Relaxed surfaces of CaLi4As2 (R-3m)

Miller indices refer to the conventional cell with roughly a = 4.3 Å, c = 22.2 Å. A slab's termination, or an adsorbate's site, needn't be the most stable one. Unless it was free, the lattice is the bulk crystal's, which may come from another functional.

A (0001) slab (4 As, 2 Ca and 8 Li atoms), relaxed in r2SCAN+rVV10:
14
Lattice="4.3285 0 0 -2.1642 3.7486 0 0 0 28.9638" pbc="T T F"
Li 0 0 7.601
Li 0 2.499 8.612
As 2.164 1.25 8.702
Ca 0 0 10.654
As 0 2.499 12.551
Li 2.164 1.25 12.709
Li 0 0 13.793
Li 0 2.499 15.171
Li 2.164 1.25 16.255
As 0 0 16.413
Ca 0 2.499 18.31
As 2.164 1.25 20.261
Li 0 0 20.352
Li 0 2.499 21.363

A (10-11) slab (8 As, 4 Ca and 16 Li atoms), relaxed in r2SCAN+rVV10:
28
Lattice="4.3285 0 0 -2.1642 7.7612 0 0 0 30.3866" pbc="T T F"
Li 2.163 5.348 7.532
As -0.001 5.711 8.754
Li 0 3.188 9.18
Ca 2.164 7.707 9.788
Li 2.164 4.642 10.133
As 2.163 2.055 10.465
Li 0 5.844 11.254
Li -0.001 2.442 11.729
As 2.164 6.275 12.46
Li 2.164 3.691 12.811
Ca 2.164 0.598 13.332
Li 0 5.262 13.877
As 0 2.67 14.24
Li 2.164 6.538 14.944
Li 2.164 3.034 15.443
As 0 6.902 16.147
Li 0 4.31 16.51
Ca 0 1.212 17.054
Li 2.165 5.881 17.575
As 2.165 3.296 17.927
Li 0.001 7.13 18.657
Li 0 3.728 19.132
As 2.166 7.517 19.922
Li 2.165 4.93 20.254
Ca 2.165 1.864 20.599
Li 0 6.384 21.206
As 0.001 3.861 21.633
Li 2.165 4.223 22.854
